Relaxed surfaces of Dy2O3 (P42/nmc)

Miller indices refer to the conventional cell with roughly a = 7.5 Å, c = 10.6 Å. A slab's termination, or an adsorbate's site, needn't be the most stable one. Unless it was free, the lattice is the bulk crystal's, which may come from another functional.

A (101) slab (32 Dy and 48 O atoms), relaxed in r2SCAN:
80
Lattice="7.5359 0 0 0 12.9388 0 0 0 26.4191" pbc="T T F"
O 0 2.236 7.667
O 1.739 11.76 7.892
O 5.797 11.76 7.892
O 1.794 5.496 8.041
O 5.742 5.496 8.041
O 3.768 8.42 8.174
O 0 8.602 8.307
Dy 0 0.143 8.457
Dy 3.768 12.744 8.493
Dy 1.675 3.298 8.642
Dy 5.861 3.298 8.642
Dy 3.768 6.202 8.608
Dy 1.976 9.691 8.59
Dy 5.56 9.691 8.59
Dy 0 6.426 8.783
O 2.169 1.238 9.406
O 5.367 1.238 9.406
O 3.768 3.952 9.455
O 3.768 10.916 9.5
O 0 4.061 9.79
O 0 12.679 10.656
O 3.768 6.561 10.755
O 1.684 9.401 10.786
O 5.852 9.401 10.786
O 0 6.7 11.004
Dy 1.764 0.92 11.615
Dy 5.772 0.92 11.615
Dy 3.768 10.467 11.569
Dy 0 10.721 11.567
Dy 3.768 4.23 11.713
Dy 1.995 7.388 11.854
Dy 5.541 7.388 11.854
Dy 0 4.444 11.999
O 3.768 1.995 12.072
O 0 2.217 12.131
O 1.988 5.158 12.439
O 5.548 5.158 12.439
O 2.159 11.787 12.364
O 5.377 11.787 12.364
O 3.768 8.615 12.71
O 0 10.565 13.709
O 1.78 1.083 13.981
O 5.756 1.083 13.981
O 1.609 7.393 14.055
O 5.927 7.393 14.055
O 3.768 4.024 14.288
O 0 4.246 14.348
Dy 3.768 1.797 14.42
Dy 1.773 11.792 14.565
Dy 5.763 11.792 14.565
Dy 0 2.011 14.706
Dy 2.004 5.321 14.804
Dy 5.532 5.321 14.804
Dy 3.768 8.459 14.853
Dy 0 8.713 14.85
O 3.768 12.48 15.415
O 2.084 9.778 15.633
O 5.452 9.778 15.633
O 0 12.619 15.664
O 3.768 6.501 15.763
O 3.768 2.18 16.629
O 0 8.264 16.919
O 0 2.289 16.964
O 1.599 5.003 17.013
O 5.937 5.003 17.013
Dy 3.768 12.753 17.636
Dy 0 0.039 17.812
Dy 2.093 2.942 17.777
Dy 5.443 2.942 17.777
Dy 1.792 9.489 17.829
Dy 5.744 9.489 17.829
Dy 0 6.436 17.926
Dy 3.768 6.098 17.963
O 3.768 10.578 18.112
O 0 10.76 18.245
O 1.974 0.745 18.378
O 5.562 0.745 18.378
O 2.029 7.419 18.527
O 5.507 7.419 18.527
O 3.768 4.005 18.752

A (101) slab (32 Dy and 48 O atoms), relaxed in r2SCAN:
80
Lattice="7.5359 0 0 0 12.9388 0 0 0 26.5515" pbc="T T F"
O 3.768 6.288 7.892
O 1.755 9.44 7.894
O 5.781 9.44 7.894
O 0 12.819 7.86
O 0 6.534 8.205
O 3.768 2.003 8.438
Dy 3.768 10.342 8.41
Dy 0 10.683 8.405
Dy 1.989 7.345 8.696
Dy 5.547 7.345 8.696
Dy 1.756 0.923 8.759
Dy 5.78 0.923 8.759
Dy 3.768 4.272 8.861
O 0 2.307 9.148
Dy 0 4.517 9.141
O 2.306 11.849 9.371
O 5.23 11.849 9.371
O 1.988 5.079 9.574
O 5.548 5.079 9.574
O 3.768 8.64 9.632
O 0 10.616 10.624
O 1.852 1.184 10.987
O 5.684 1.184 10.987
O 1.631 7.396 11.015
O 5.905 7.396 11.015
O 3.768 3.947 11.32
O 0 4.28 11.407
Dy 1.795 11.762 11.505
Dy 5.741 11.762 11.505
Dy 0 2.048 11.731
Dy 3.768 8.467 11.728
Dy 0 8.713 11.729
Dy 3.768 1.78 11.822
Dy 2.016 5.346 11.794
Dy 5.52 5.346 11.794
O 2.104 9.815 12.535
O 5.432 9.815 12.535
O 3.768 12.516 12.564
O 0 12.677 12.581
O 3.768 6.512 12.685
O 0 8.278 13.867
O 3.768 2.114 13.97
O 0 2.275 13.988
O 1.664 4.976 14.016
O 5.872 4.976 14.016
Dy 0 0.072 14.729
Dy 3.768 6.077 14.822
Dy 0 6.323 14.824
Dy 1.752 9.444 14.757
Dy 5.784 9.444 14.757
Dy 3.768 12.743 14.821
Dy 1.973 3.029 15.047
Dy 5.563 3.029 15.047
O 3.768 10.51 15.144
O 0 10.844 15.232
O 2.137 7.394 15.536
O 5.399 7.394 15.536
O 1.916 0.667 15.565
O 5.62 0.667 15.565
O 3.768 4.175 15.928
O 0 6.151 16.919
O 1.78 9.712 16.978
O 5.756 9.712 16.978
O 1.462 2.941 17.18
O 6.074 2.941 17.18
Dy 3.768 10.274 17.411
O 3.768 12.484 17.403
Dy 0 10.519 17.69
Dy 2.012 0.929 17.792
Dy 5.524 0.929 17.792
Dy 1.779 7.445 17.856
Dy 5.757 7.445 17.856
Dy 3.768 4.108 18.147
Dy 0 4.449 18.141
O 0 12.787 18.114
O 3.768 8.257 18.346
O 3.768 1.972 18.692
O 2.013 5.351 18.657
O 5.523 5.351 18.657
O 0 8.503 18.659

A (100) slab (32 Dy and 48 O atoms), relaxed in r2SCAN:
80
Lattice="7.5359 0 0 0 10.5178 0 0 0 31.0334" pbc="T T F"
O 3.768 1.173 7.968
O 0 9.422 8.035
O 3.768 8.854 8.065
Dy 2.059 10.237 8.218
Dy 5.477 10.237 8.218
Dy 3.768 2.571 9.633
O 1.532 1.189 9.837
O 6.004 1.189 9.837
Dy 0 2.868 9.814
O 2.026 3.975 9.886
O 5.51 3.975 9.886
Dy 3.768 7.907 10.083
Dy 0 8.236 10.063
O 1.974 9.002 10.054
O 5.562 9.002 10.054
O 0 6.357 11.145
O 3.768 6.21 11.525
O 3.768 1.515 11.607
Dy 1.996 0.06 11.678
Dy 5.54 0.06 11.678
Dy 1.775 5.117 11.738
Dy 5.761 5.117 11.738
O 0 3.575 11.81
O 0 9.395 12.013
O 3.768 9.189 12.075
Dy 3.768 2.376 13.6
O 2.17 3.921 13.628
O 5.366 3.921 13.628
O 1.751 6.735 13.563
O 5.784 6.735 13.563
Dy 3.768 7.559 13.61
O 1.666 1.048 13.675
O 5.87 1.048 13.675
Dy 0 2.569 13.675
Dy 0 7.931 13.76
O 3.768 9.161 15.214
O 0 3.777 15.447
Dy 1.755 5.251 15.363
Dy 5.781 5.251 15.363
O 0 9.475 15.382
O 3.768 1.482 15.587
Dy 2.013 0.008 15.671
Dy 5.523 0.008 15.671
O 3.768 6.302 15.652
O 0 6.616 15.82
Dy 3.768 7.846 17.273
O 1.598 1.337 17.405
O 5.938 1.337 17.405
Dy 3.768 2.69 17.359
Dy 0 2.883 17.434
O 2.102 4.211 17.359
O 5.434 4.211 17.359
Dy 0 8.217 17.424
O 2.017 9.042 17.47
O 5.519 9.042 17.47
O 3.768 6.381 19.021
O 0 6.587 18.959
O 3.768 1.684 19.223
Dy 1.993 0.142 19.295
Dy 5.543 0.142 19.295
O 0 3.744 19.427
Dy 1.772 5.199 19.355
Dy 5.764 5.199 19.355
O 0 9.567 19.508
O 3.768 9.42 19.888
O 1.794 6.775 20.98
O 5.742 6.775 20.98
Dy 3.768 7.541 20.97
Dy 0 7.87 20.95
O 1.742 1.284 21.147
O 5.794 1.284 21.147
Dy 3.768 2.391 21.219
O 2.236 4.07 21.196
O 5.3 4.07 21.196
Dy 0 2.688 21.401
Dy 1.709 5.54 22.815
Dy 5.827 5.54 22.815
O 3.768 6.355 22.998
O 0 6.922 22.969
O 0 4.086 23.066

A (111) slab (48 Dy and 72 O atoms), relaxed in r2SCAN:
120
Lattice="10.6574 0 0 5.3287 11.7906 0 0 0 30.3859" pbc="T T F"
O 9.281 10.312 7.993
Dy 7.816 2.813 8.228
Dy 10.771 8.859 8.289
O 9.334 1.337 8.538
O 9.375 7.355 8.799
O 6.578 1.295 9.002
O 12.17 7.161 9.028
Dy 8.012 11.298 9.342
O 9.158 3.943 9.414
Dy 13.455 11.509 9.422
O 6.518 4.026 9.491
Dy 5.031 5.565 9.464
Dy 10.636 5.584 9.56
O 14.704 9.737 9.657
O 3.893 3.875 9.815
O 11.792 9.959 9.851
O 7.085 9.668 10.276
Dy 5.142 2.224 10.428
Dy 10.36 2.21 10.396
O 11.732 3.918 10.428
Dy 8.188 7.806 10.514
Dy 13.378 8.274 10.551
O 4.113 0.199 10.786
O 1.234 0.628 10.79
O 6.55 6.419 10.894
O 3.79 6.362 10.992
O 9.041 0.304 11.266
O 9.499 6.064 11.344
Dy 7.837 4.459 11.401
Dy 5.326 10.45 11.385
Dy 2.749 4.474 11.687
Dy 10.691 10.366 11.825
O 6.527 2.667 12.015
O 9.358 2.99 12.23
O 12.005 8.498 12.239
O 9.214 8.768 12.17
O 3.763 2.644 12.439
O 4.204 8.798 12.456
Dy 2.565 0.737 12.605
Dy 5.371 6.862 12.762
Dy 7.923 1.269 12.966
Dy 10.754 6.932 12.989
O 11.838 5.004 13.25
O 12.206 11.111 13.235
O 6.884 5.063 13.441
O 6.495 10.761 13.368
O 4.077 5.333 13.516
O 9.354 11.21 13.557
Dy 5.328 3.452 13.852
Dy 13.222 9.261 14.004
Dy 10.632 3.267 14.082
Dy 8.142 9.292 14.069
O 1.515 1.644 14.358
O 9.388 7.418 14.546
O 6.507 7.765 14.536
O 9.356 1.372 14.587
O 6.473 1.75 14.824
O 12.239 7.41 14.855
Dy 2.691 5.472 15.162
Dy 7.967 5.942 15.224
Dy 5.351 11.582 15.152
Dy 10.635 11.623 15.233
O 9.076 4.004 15.53
O 14.842 9.664 15.562
O 4.15 3.649 15.849
O 11.926 3.997 15.84
O 11.959 10.043 15.799
O 9.142 9.77 16.028
Dy 2.515 2.122 16.317
Dy 10.683 8.147 16.304
Dy 8.093 2.154 16.381
Dy 5.329 7.962 16.534
O 1.304 0.204 16.829
O 6.581 6.081 16.869
O 3.774 6.351 16.945
O 4.163 0.654 17.018
O 9.477 6.41 17.136
O 9.109 0.303 17.151
Dy 10.561 4.483 17.397
Dy 13.392 10.145 17.419
Dy 5.286 4.553 17.623
Dy 8.092 10.677 17.781
O 6.453 2.616 17.93
O 6.895 8.771 17.947
O 9.31 2.916 18.147
O 1.444 2.647 18.216
O 11.956 8.424 18.156
O 4.13 8.747 18.371
Dy 10.624 1.049 18.561
Dy 7.908 6.941 18.699
Dy 5.332 0.965 19.001
O 11.816 5.35 19.042
Dy 13.478 6.956 18.985
O 12.274 11.11 19.12
O 6.868 5.053 19.394
O 4.108 4.995 19.492
O 9.424 10.786 19.596
O 6.545 11.215 19.599
Dy 7.936 3.14 19.835
Dy 2.47 3.609 19.872
O 9.583 7.496 19.957
Dy 5.516 9.19 19.958
Dy 10.955 9.205 19.99
O 3.572 1.746 20.11
O 9.522 1.455 20.535
O 6.765 7.54 20.571
O 6.611 1.677 20.729
Dy 10.679 5.831 20.826
Dy 5.626 5.849 20.922
O 4.14 7.388 20.895
Dy 2.645 0.116 21.044
O 12.157 7.471 20.972
Dy 13.188 11.696 20.963
O 9.145 4.254 21.358
O 14.737 10.119 21.384
O 11.94 4.06 21.587
O 11.981 10.078 21.848
Dy 10.544 2.556 22.097
Dy 13.499 8.601 22.157
O 1.377 1.102 22.393
